Relaxed structures: Hf2SnSb3

Biaxial strain was applied to Hf2SnSb3 in the (100) plane. Positive strain is tensile. Indices refer to the conventional cell of the ordered crystal (P-4m2). The atoms and the rest of the lattice relaxed, so that the only stress is the imposed one.

Hf2SnSb3 (P-4m2), relaxed in N12 (VASP):
{"group": "P-4m2", "cell": {"a": 3.986, "c": 8.511}, "sites": [["Hf", "2g", 0, 0.5, 0.2649], ["Sb", "1b", 0.5, 0.5, 0], ["Sb", "2g", 0, 0.5, 0.6136], ["Sn", "1a", 0, 0, 0]]}

Hf2SnSb3 (P-4m2), relaxed in HISS (our DFT code):
{"group": "P-4m2", "cell": {"a": 4.036, "c": 8.634}, "sites": [["Hf", "2g", 0, 0.5, 0.2665], ["Sb", "1b", 0.5, 0.5, 0], ["Sb", "2g", 0, 0.5, 0.6105], ["Sn", "1a", 0, 0, 0]]}

Hf2SnSb3 (P-4m2), +0.75% biaxial strain in the (100) plane, relaxed in r2SCAN (our DFT code):
{"group": "Pmm2", "cell": {"a": 4.036, "b": 4.09, "c": 8.727}, "sites": [["Hf", "1b", 0, 0.5, 0.266], ["Hf", "1c", 0.5, 0, 0.7337], ["Sb", "1b", 0, 0.5, 0.6134], ["Sb", "1c", 0.5, 0, 0.3865], ["Sb", "1d", 0.5, 0.5, 0.9994], ["Sn", "1a", 0, 0, 0.001]]}

Hf2SnSb3 (P-4m2), +0.75% biaxial strain in the (100) plane, relaxed in PBEsol (our DFT code):
{"group": "Pmm2", "cell": {"a": 4.001, "b": 4.057, "c": 8.629}, "sites": [["Hf", "1b", 0, 0.5, 0.2651], ["Hf", "1c", 0.5, 0, 0.7347], ["Sb", "1b", 0, 0.5, 0.6137], ["Sb", "1c", 0.5, 0, 0.3862], ["Sb", "1d", 0.5, 0.5, 0.999], ["Sn", "1a", 0, 0, 0.0013]]}

Hf2SnSb3 (P-4m2), +0.75% biaxial strain in the (100) plane, relaxed in N12 (VASP):
{"group": "Pmm2", "cell": {"a": 3.959, "b": 4.016, "c": 8.575}, "sites": [["Hf", "1b", 0, 0.5, 0.2648], ["Hf", "1c", 0.5, 0, 0.735], ["Sb", "1b", 0, 0.5, 0.613], ["Sb", "1c", 0.5, 0, 0.3869], ["Sb", "1d", 0.5, 0.5, 0.9987], ["Sn", "1a", 0, 0, 0.0017]]}

Hf2SnSb3 (P-4m2), +0.75% biaxial strain in the (100) plane, relaxed in HISS (our DFT code):
{"group": "Pmm2", "cell": {"a": 4.01, "b": 4.066, "c": 8.699}, "sites": [["Hf", "1b", 0, 0.5, 0.2667], ["Hf", "1c", 0.5, 0, 0.7331], ["Sb", "1b", 0, 0.5, 0.6102], ["Sb", "1c", 0.5, 0, 0.3897], ["Sb", "1d", 0.5, 0.5, 0.9991], ["Sn", "1a", 0, 0, 0.0012]]}

Hf2SnSb3 (P-4m2), +0.75% biaxial strain in the (100) plane, relaxed in HSE06 (our DFT code):
{"group": "Pmm2", "cell": {"a": 4.025, "b": 4.082, "c": 8.709}, "sites": [["Hf", "1b", 0, 0.5, 0.2663], ["Hf", "1c", 0.5, 0, 0.7336], ["Sb", "1b", 0, 0.5, 0.6106], ["Sb", "1c", 0.5, 0, 0.3893], ["Sb", "1d", 0.5, 0.5, 0.9991], ["Sn", "1a", 0, 0, 0.0012]]}

Hf2SnSb3 (P-4m2), +1.5% biaxial strain in the (100) plane, relaxed in r2SCAN (our DFT code):
{"group": "Pmm2", "cell": {"a": 4.013, "b": 4.121, "c": 8.792}, "sites": [["Hf", "1b", 0, 0.5, 0.2661], ["Hf", "1c", 0.5, 0, 0.7334], ["Sb", "1b", 0, 0.5, 0.6133], ["Sb", "1c", 0.5, 0, 0.3865], ["Sb", "1d", 0.5, 0.5, 0.999], ["Sn", "1a", 0, 0, 0.0018]]}

Hf2SnSb3 (P-4m2), +1.5% biaxial strain in the (100) plane, relaxed in PBEsol (our DFT code):
{"group": "Pmm2", "cell": {"a": 3.976, "b": 4.087, "c": 8.694}, "sites": [["Hf", "1b", 0, 0.5, 0.265], ["Hf", "1c", 0.5, 0, 0.7345], ["Sb", "1b", 0, 0.5, 0.6134], ["Sb", "1c", 0.5, 0, 0.3864], ["Sb", "1d", 0.5, 0.5, 0.9981], ["Sn", "1a", 0, 0, 0.0025]]}

Hf2SnSb3 (P-4m2), +1.5% biaxial strain in the (100) plane, relaxed in N12 (VASP):
{"group": "Pmm2", "cell": {"a": 3.932, "b": 4.046, "c": 8.639}, "sites": [["Hf", "1b", 0, 0.5, 0.2647], ["Hf", "1c", 0.5, 0, 0.7349], ["Sb", "1b", 0, 0.5, 0.6125], ["Sb", "1c", 0.5, 0, 0.3872], ["Sb", "1d", 0.5, 0.5, 0.9974], ["Sn", "1a", 0, 0, 0.0032]]}

Hf2SnSb3 (P-4m2), +1.5% biaxial strain in the (100) plane, relaxed in HISS (our DFT code):
{"group": "Pmm2", "cell": {"a": 3.981, "b": 4.097, "c": 8.764}, "sites": [["Hf", "1b", 0, 0.5, 0.267], ["Hf", "1c", 0.5, 0, 0.7326], ["Sb", "1b", 0, 0.5, 0.6104], ["Sb", "1c", 0.5, 0, 0.3894], ["Sb", "1d", 0.5, 0.5, 0.9984], ["Sn", "1a", 0, 0, 0.0023]]}

Hf2SnSb3 (P-4m2), +1.5% biaxial strain in the (100) plane, relaxed in HSE06 (our DFT code):
{"group": "Pmm2", "cell": {"a": 3.996, "b": 4.112, "c": 8.774}, "sites": [["Hf", "1b", 0, 0.5, 0.2664], ["Hf", "1c", 0.5, 0, 0.7331], ["Sb", "1b", 0, 0.5, 0.6106], ["Sb", "1c", 0.5, 0, 0.3892], ["Sb", "1d", 0.5, 0.5, 0.9983], ["Sn", "1a", 0, 0, 0.0024]]}

Hf2SnSb3 (P-4m2), +2.25% biaxial strain in the (100) plane, relaxed in r2SCAN (our DFT code):
{"group": "Pmm2", "cell": {"a": 3.99, "b": 4.151, "c": 8.857}, "sites": [["Hf", "1b", 0, 0.5, 0.2661], ["Hf", "1c", 0.5, 0, 0.7331], ["Sb", "1b", 0, 0.5, 0.6133], ["Sb", "1c", 0.5, 0, 0.3864], ["Sb", "1d", 0.5, 0.5, 0.9987], ["Sn", "1a", 0, 0, 0.0025]]}

Hf2SnSb3 (P-4m2), +2.25% biaxial strain in the (100) plane, relaxed in PBEsol (our DFT code):
{"group": "Pmm2", "cell": {"a": 3.951, "b": 4.117, "c": 8.758}, "sites": [["Hf", "1b", 0, 0.5, 0.265], ["Hf", "1c", 0.5, 0, 0.7344], ["Sb", "1b", 0, 0.5, 0.6131], ["Sb", "1c", 0.5, 0, 0.3865], ["Sb", "1d", 0.5, 0.5, 0.9973], ["Sn", "1a", 0, 0, 0.0036]]}

Hf2SnSb3 (P-4m2), +2.25% biaxial strain in the (100) plane, relaxed in N12 (VASP):
{"group": "Pmm2", "cell": {"a": 3.905, "b": 4.076, "c": 8.702}, "sites": [["Hf", "1b", 0, 0.5, 0.2646], ["Hf", "1c", 0.5, 0, 0.7348], ["Sb", "1b", 0, 0.5, 0.6121], ["Sb", "1c", 0.5, 0, 0.3874], ["Sb", "1d", 0.5, 0.5, 0.9961], ["Sn", "1a", 0, 0, 0.0049]]}

Hf2SnSb3 (P-4m2), +2.25% biaxial strain in the (100) plane, relaxed in HISS (our DFT code):
{"group": "Pmm2", "cell": {"a": 3.955, "b": 4.127, "c": 8.829}, "sites": [["Hf", "1b", 0, 0.5, 0.2673], ["Hf", "1c", 0.5, 0, 0.7321], ["Sb", "1b", 0, 0.5, 0.6107], ["Sb", "1c", 0.5, 0, 0.3889], ["Sb", "1d", 0.5, 0.5, 0.9979], ["Sn", "1a", 0, 0, 0.003]]}

Hf2SnSb3 (P-4m2), +2.25% biaxial strain in the (100) plane, relaxed in HSE06 (our DFT code):
{"group": "Pmm2", "cell": {"a": 3.969, "b": 4.142, "c": 8.838}, "sites": [["Hf", "1b", 0, 0.5, 0.2666], ["Hf", "1c", 0.5, 0, 0.7328], ["Sb", "1b", 0, 0.5, 0.6109], ["Sb", "1c", 0.5, 0, 0.3888], ["Sb", "1d", 0.5, 0.5, 0.9977], ["Sn", "1a", 0, 0, 0.0032]]}

Hf2SnSb3 (P-4m2), +2.25% biaxial strain in the (100) plane, other dimensions held, relaxed in r2SCAN (our DFT code):
{"group": "Pmm2", "cell": {"a": 4.06, "b": 4.151, "c": 8.857}, "sites": [["Hf", "1b", 0, 0.5, 0.2665], ["Hf", "1c", 0.5, 0, 0.733], ["Sb", "1b", 0, 0.5, 0.6135], ["Sb", "1c", 0.5, 0, 0.3863], ["Sb", "1d", 0.5, 0.5, 0.9994], ["Sn", "1a", 0, 0, 0.0013]]}

Hf2SnSb3 (P-4m2), +2.25% biaxial strain in the (100) plane, other dimensions held, relaxed in PBEsol (our DFT code):
{"group": "Pmm2", "cell": {"a": 4.026, "b": 4.117, "c": 8.758}, "sites": [["Hf", "1b", 0, 0.5, 0.2653], ["Hf", "1c", 0.5, 0, 0.7343], ["Sb", "1b", 0, 0.5, 0.6136], ["Sb", "1c", 0.5, 0, 0.3862], ["Sb", "1d", 0.5, 0.5, 0.9987], ["Sn", "1a", 0, 0, 0.0019]]}

Hf2SnSb3 (P-4m2), +2.25% biaxial strain in the (100) plane, other dimensions held, relaxed in N12 (VASP):
{"group": "Pmm2", "cell": {"a": 3.986, "b": 4.076, "c": 8.702}, "sites": [["Hf", "1b", 0, 0.5, 0.2648], ["Hf", "1c", 0.5, 0, 0.7348], ["Sb", "1b", 0, 0.5, 0.6128], ["Sb", "1c", 0.5, 0, 0.3869], ["Sb", "1d", 0.5, 0.5, 0.9982], ["Sn", "1a", 0, 0, 0.0024]]}

Hf2SnSb3 (P-4m2), +2.25% biaxial strain in the (100) plane, other dimensions held, relaxed in HISS (our DFT code):
{"group": "Pmm2", "cell": {"a": 4.036, "b": 4.127, "c": 8.829}, "sites": [["Hf", "1b", 0, 0.5, 0.2677], ["Hf", "1c", 0.5, 0, 0.732], ["Sb", "1b", 0, 0.5, 0.6099], ["Sb", "1c", 0.5, 0, 0.3898], ["Sb", "1d", 0.5, 0.5, 0.9992], ["Sn", "1a", 0, 0, 0.0014]]}

Hf2SnSb3 (P-4m2), +2.25% biaxial strain in the (100) plane, other dimensions held, relaxed in HSE06 (our DFT code):
{"group": "Pmm2", "cell": {"a": 4.051, "b": 4.142, "c": 8.838}, "sites": [["Hf", "1b", 0, 0.5, 0.267], ["Hf", "1c", 0.5, 0, 0.7326], ["Sb", "1b", 0, 0.5, 0.6104], ["Sb", "1c", 0.5, 0, 0.3894], ["Sb", "1d", 0.5, 0.5, 0.999], ["Sn", "1a", 0, 0, 0.0016]]}
